Relaxed crystal structures

Co3CuSb12 (R-3), relaxed in r2SCAN:
{"group": "R-3", "cell": {"a": 12.986, "c": 7.877}, "sites": [["Co", "9d", 0.5, 0, 0.5], ["Cu", "3b", 0, 0, 0.5], ["Sb", "18f", 0.0058, 0.1767, 0.3263], ["Sb", "18f", 0.0577, 0.7832, 0.1167]]}

K3CuSb2 (C2/c), relaxed in r2SCAN:
{"group": "C2/c", "cell": {"a": 13.497, "b": 6.264, "c": 10.955, "beta": 105.72}, "sites": [["K", "4e", 0, 0.704, 0.25], ["K", "8f", 0.171, 0.3835, 0.1042], ["Cu", "4a", 0, 0, 0], ["Sb", "8f", 0.9092, 0.1974, 0.1342]]}

K2CuSb (Cmcm), no spin, relaxed in r2SCAN:
{"group": "Cmcm", "cell": {"a": 10.554, "b": 7.887, "c": 6.262}, "sites": [["K", "8g", 0.1673, 0.6577, 0.25], ["Cu", "4a", 0, 0, 0], ["Sb", "4c", 0, 0.2469, 0.25]]}

Cu3Al20Sb21 (P3), relaxed in r2SCAN:
{"group": "P3", "cell": {"a": 11.588, "c": 10.705}, "sites": [["Cu", "3d", 0.1309, 0.0266, 0.048], ["Al", "3d", 0.2873, 0.8571, 0.022], ["Al", "3d", 0.7105, 0.1407, 0.0226], ["Al", "1c", "2/3", "1/3", 0.3559], ["Al", "3d", 0.238, 0.0478, 0.3537], ["Al", "3d", 0.3817, 0.4771, 0.3552], ["Al", "1b", "1/3", "2/3", 0.6883], ["Al", "3d", 0.7618, 0.9523, 0.6851], ["Al", "3d", 0.6193, 0.524, 0.6887], ["Sb", "1a", 0, 0, 0.2687], ["Sb", "3d", 0.2851, 0.8567, 0.2717], ["Sb", "3d", 0.7135, 0.1424, 0.2724], ["Sb", "1c", "2/3", "1/3", 0.606], ["Sb", "3d", 0.2386, 0.0478, 0.6041], ["Sb", "3d", 0.3817, 0.4769, 0.6047], ["Sb", "1b", "1/3", "2/3", 0.9383], ["Sb", "3d", 0.7521, 0.9499, 0.9337], ["Sb", "3d", 0.6229, 0.5257, 0.9391]]}

Cu3Al20Sb21 (P3), relaxed in HSEsol:
{"group": "P3", "cell": {"a": 11.496, "c": 10.616}, "sites": [["Cu", "3d", 0.1335, 0.027, 0.048], ["Al", "3d", 0.287, 0.8569, 0.0193], ["Al", "3d", 0.7095, 0.1402, 0.0198], ["Al", "1c", "2/3", "1/3", 0.3533], ["Al", "3d", 0.2379, 0.0477, 0.3515], ["Al", "3d", 0.3818, 0.4771, 0.3525], ["Al", "1b", "1/3", "2/3", 0.6855], ["Al", "3d", 0.7616, 0.9523, 0.683], ["Al", "3d", 0.6193, 0.524, 0.6861], ["Sb", "1a", 0, 0, 0.2666], ["Sb", "3d", 0.285, 0.8567, 0.2691], ["Sb", "3d", 0.7137, 0.1426, 0.2697], ["Sb", "1c", "2/3", "1/3", 0.6035], ["Sb", "3d", 0.2385, 0.0478, 0.6019], ["Sb", "3d", 0.3816, 0.4768, 0.6021], ["Sb", "1b", "1/3", "2/3", 0.9356], ["Sb", "3d", 0.7525, 0.9502, 0.9316], ["Sb", "3d", 0.6237, 0.5264, 0.9365]]}

Hf7Co6Cu2Sb8 (Imm2), relaxed in r2SCAN:
{"group": "Imm2", "cell": {"a": 8.488, "b": 8.58, "c": 12.061}, "sites": [["Hf", "2a", 0, 0, 0.5068], ["Hf", "2b", 0, 0.5, 0], ["Hf", "2b", 0, 0.5, 0.4964], ["Hf", "8e", 0.2514, 0.2556, 0.2513], ["Cu", "4c", 0.2431, 0, 0.1229], ["Co", "4c", 0.2484, 0, 0.6281], ["Co", "4d", 0, 0.2545, 0.3773], ["Co", "4d", 0, 0.2624, 0.8683], ["Sb", "2a", 0, 0, 0.2554], ["Sb", "2a", 0, 0, 0.7634], ["Sb", "2b", 0, 0.5, 0.2494], ["Sb", "2b", 0, 0.5, 0.7512], ["Sb", "8e", 0.2426, 0.2492, 0.9986]]}

Ti7Co6Cu2Sb8 (Imm2), relaxed in r2SCAN:
{"group": "Imm2", "cell": {"a": 8.256, "b": 8.357, "c": 11.74}, "sites": [["Ti", "2a", 0, 0, 0.508], ["Ti", "2b", 0, 0.5, -0.0023], ["Ti", "2b", 0, 0.5, 0.4936], ["Ti", "8e", 0.2522, 0.2571, 0.2535], ["Cu", "4c", 0.2453, 0, 0.1249], ["Co", "4c", 0.2458, 0, 0.6285], ["Co", "4d", 0, 0.2565, 0.378], ["Co", "4d", 0, 0.2637, 0.8682], ["Sb", "2a", 0, 0, 0.2573], ["Sb", "2a", 0, 0, 0.7628], ["Sb", "2b", 0, 0.5, 0.2478], ["Sb", "2b", 0, 0.5, 0.748], ["Sb", "8e", 0.2433, 0.2505, 1.0002]]}

K4CuSb3 (P21), relaxed in r2SCAN:
{"group": "P2_1", "cell": {"a": 6.803, "b": 7.035, "c": 12.37, "beta": 94.07}, "sites": [["Cu", "2a", 0.0505, 0, 0.0114], ["Sb", "2a", 0.8881, 0.2443, 0.1214], ["Sb", "2a", 0.3918, 0.6014, 0.3736], ["Sb", "2a", 0.7048, 0.8338, 0.4611], ["K", "2a", 0.4055, 0.4776, 0.0825], ["K", "2a", 0.9183, 0.7447, 0.2157], ["K", "2a", 0.3558, 0.0956, 0.2868], ["K", "2a", 0.831, 0.325, 0.4091]]}

Cs4CuSb3 (P21), relaxed in r2SCAN:
{"group": "P2_1", "cell": {"a": 7.24, "b": 7.546, "c": 13.334, "beta": 90.73}, "sites": [["Cu", "2a", 0.0408, 0, 0.0075], ["Sb", "2a", 0.9159, 0.2476, 0.1114], ["Sb", "2a", 0.4086, 0.6121, 0.3868], ["Sb", "2a", 0.6851, 0.8466, 0.4648], ["Cs", "2a", 0.4253, 0.5108, 0.0836], ["Cs", "2a", 0.9297, 0.7519, 0.2157], ["Cs", "2a", 0.3799, 0.1105, 0.2821], ["Cs", "2a", 0.8539, 0.3394, 0.4043]]}

K3CuSb2 (P21), no spin, relaxed in r2SCAN:
{"group": "P2_1", "cell": {"a": 6.82, "b": 6.701, "c": 18.549, "beta": 95.91}, "sites": [["Cu", "2a", 0.892, 0, 0.1598], ["Cu", "2a", 0.8937, 0.4948, 0.1595], ["Sb", "2a", 0.0788, 0.2476, 0.2404], ["Sb", "2a", 0.6971, 0.7464, 0.0838], ["Sb", "2a", 0.5572, 0.6757, 0.4132], ["Sb", "2a", 0.2765, 0.8908, 0.48], ["K", "2a", 0.3626, 0.7117, 0.2174], ["K", "2a", 0.4459, 0.2345, 0.1095], ["K", "2a", 0.9669, 0.7723, 0.3167], ["K", "2a", 0.8424, 0.2446, 0.9965], ["K", "2a", 0.5797, 0.1843, 0.3428], ["K", "2a", 0.149, 0.373, 0.4375]]}

K3CuSb2 (P21), relaxed in r2SCAN:
{"group": "P2_1", "cell": {"a": 6.816, "b": 6.677, "c": 18.496, "beta": 95.82}, "sites": [["Cu", "2a", 0.8918, -0.0006, 0.1602], ["Cu", "2a", 0.8934, 0.5, 0.16], ["Sb", "2a", 0.0789, 0.25, 0.2401], ["Sb", "2a", 0.6951, 0.7491, 0.0832], ["Sb", "2a", 0.5549, 0.6809, 0.4125], ["Sb", "2a", 0.2763, 0.8925, 0.4819], ["K", "2a", 0.3602, 0.7179, 0.2171], ["K", "2a", 0.4469, 0.2396, 0.1092], ["K", "2a", 0.9687, 0.7759, 0.3184], ["K", "2a", 0.8433, 0.2494, 0.9969], ["K", "2a", 0.5813, 0.1892, 0.3406], ["K", "2a", 0.1513, 0.3739, 0.4374]]}

K3CuSb2 (P21/c), relaxed in r2SCAN:
{"group": "P2_1/c", "cell": {"a": 6.557, "b": 7.076, "c": 37.287, "beta": 95.23}, "sites": [["Cu", "4e", 0.8389, 0.5591, 0.0841], ["Cu", "4e", 0.934, 0.056, 0.0786], ["Sb", "4e", 0.019, 0.8025, 0.1237], ["Sb", "4e", 0.751, 0.3009, 0.0399], ["Sb", "4e", 0.5747, 0.1806, 0.2074], ["Sb", "4e", 0.2814, 0.4125, 0.2374], ["K", "4e", 0.4914, 0.057, 0.1094], ["K", "4e", 0.2915, 0.5771, 0.055], ["K", "4e", 0.0185, 0.3102, 0.1541], ["K", "4e", 0.7754, 0.8137, 0.0072], ["K", "4e", 0.586, 0.671, 0.1784], ["K", "4e", 0.1455, 0.8993, 0.219]]}

K3CuSb2 (P21), relaxed in r2SCAN:
{"group": "P2_1", "cell": {"a": 12.697, "b": 6.762, "c": 12.975, "beta": 127.88}, "sites": [["Cu", "2a", 0.686, -0.0205, 0.339], ["Cu", "2a", 0.6967, 0.5, 0.3473], ["Sb", "2a", 0.6984, 0.74, 0.2027], ["Sb", "2a", 0.688, 0.2376, 0.4774], ["Sb", "2a", 0.1484, 0.1511, 0.1128], ["Sb", "2a", 0.9488, 0.3681, 0.0944], ["K", "2a", 0.4239, 0.2223, 0.1337], ["K", "2a", 0.6624, 0.2421, 0.0823], ["K", "2a", 0.6392, 0.7253, 0.5385], ["K", "2a", 0.9912, 0.923, 0.5811], ["K", "2a", 0.25, 0.6523, 0.2162], ["K", "2a", 0.9817, 0.8648, 0.2085]]}

Cu3Al20Sb21 (P1), relaxed in r2SCAN:
{"group": "P1", "cell": {"a": 11.542, "b": 11.538, "c": 10.75, "alpha": 89.92, "beta": 90.04, "gamma": 119.94}, "sites": [["Cu", "1a", 0, 0, 0], ["Cu", "1a", 0.2313, 0.0462, -0.0205], ["Cu", "1a", 0.9577, 0.1874, -0.0209], ["Al", "1a", 0.2761, 0.8471, 0.0035], ["Al", "1a", 0.1473, 0.4321, 0.009], ["Al", "1a", 0.5731, 0.7129, 0.0076], ["Al", "1a", 0.7081, 0.1312, 0.0086], ["Al", "1a", 0.8579, 0.5715, 0.0136], ["Al", "1a", 0.4329, 0.2901, 0.0091], ["Al", "1a", 0.6659, 0.3309, 0.3392], ["Al", "1a", 0.2303, 0.0434, 0.3366], ["Al", "1a", 0.9532, 0.1834, 0.3374], ["Al", "1a", 0.8148, 0.7683, 0.3373], ["Al", "1a", 0.3829, 0.4764, 0.3372], ["Al", "1a", 0.5212, 0.9022, 0.3369], ["Al", "1a", 0.0956, 0.6171, 0.3389], ["Al", "1a", 0.3328, 0.6644, 0.6694], ["Al", "1a", 0.7599, 0.9504, 0.671], ["Al", "1a", 0.0461, 0.8062, 0.6715], ["Al", "1a", 0.1916, 0.2378, 0.6655], ["Al", "1a", 0.6206, 0.5235, 0.6704], ["Al", "1a", 0.4735, 0.0925, 0.6683], ["Al", "1a", 0.9046, 0.3777, 0.6702], ["Sb", "1a", 0.0001, -0.0005, 0.2412], ["Sb", "1a", 0.2834, 0.8552, 0.253], ["Sb", "1a", 0.1425, 0.4257, 0.2569], ["Sb", "1a", 0.5732, 0.7141, 0.2552], ["Sb", "1a", 0.7142, 0.1405, 0.2566], ["Sb", "1a", 0.8565, 0.5707, 0.2601], ["Sb", "1a", 0.4271, 0.2826, 0.257], ["Sb", "1a", 0.6661, 0.331, 0.5885], ["Sb", "1a", 0.2359, 0.0442, 0.5863], ["Sb", "1a", 0.9514, 0.1878, 0.5871], ["Sb", "1a", 0.8094, 0.7613, 0.5865], ["Sb", "1a", 0.3829, 0.476, 0.5856], ["Sb", "1a", 0.5221, 0.9025, 0.5859], ["Sb", "1a", 0.0943, 0.6163, 0.5877], ["Sb", "1a", 0.3358, 0.6662, 0.9187], ["Sb", "1a", 0.7636, 0.947, 0.9185], ["Sb", "1a", 0.0382, 0.8068, 0.9189], ["Sb", "1a", 0.1972, 0.2443, 0.9135], ["Sb", "1a", 0.6231, 0.5239, 0.9204], ["Sb", "1a", 0.4731, 0.0921, 0.9187], ["Sb", "1a", 0.9004, 0.3768, 0.9212]]}

K4CuSb3 (P-1), relaxed in r2SCAN:
{"group": "P-1", "cell": {"a": 6.754, "b": 7.046, "c": 24.706, "alpha": 90.19, "beta": 87.48, "gamma": 91.2}, "sites": [["Cu", "2i", 0.7841, 0.5654, 0.1255], ["Cu", "2i", 0.8786, 0.0644, 0.1168], ["Sb", "2i", 0.9411, 0.8115, 0.1837], ["Sb", "2i", 0.7185, 0.3046, 0.0599], ["Sb", "2i", 0.4545, 0.1756, 0.3101], ["Sb", "2i", 0.1434, 0.4046, 0.353], ["Sb", "2i", 0.2447, 0.6732, 0.4361], ["Sb", "2i", 0.558, 0.9137, 0.3937], ["K", "2i", 0.4244, 0.056, 0.1642], ["K", "2i", 0.2508, 0.5757, 0.0819], ["K", "2i", 0.92, 0.3158, 0.2295], ["K", "2i", 0.7722, 0.8167, 0.0102], ["K", "2i", 0.4852, 0.6721, 0.2667], ["K", "2i", 1.0151, 0.8958, 0.3274], ["K", "2i", 0.2218, 0.1709, 0.4797], ["K", "2i", 0.6852, 0.4133, 0.4169]]}

K4CuSb3 (I212121), relaxed in r2SCAN:
{"group": "I2_12_12_1", "cell": {"a": 22.279, "b": 6.34, "c": 8.179}, "sites": [["K", "8d", 0.3359, 0.7413, 0.3905], ["K", "8d", 0.4241, 0.2525, 0.587], ["Cu", "4a", 0.4989, 0, 0.25], ["Sb", "4a", 0.1947, 0, 0.25], ["Sb", "4b", 0.25, 0.7525, 0], ["Sb", "4c", 0, 0.25, 0.9867]]}
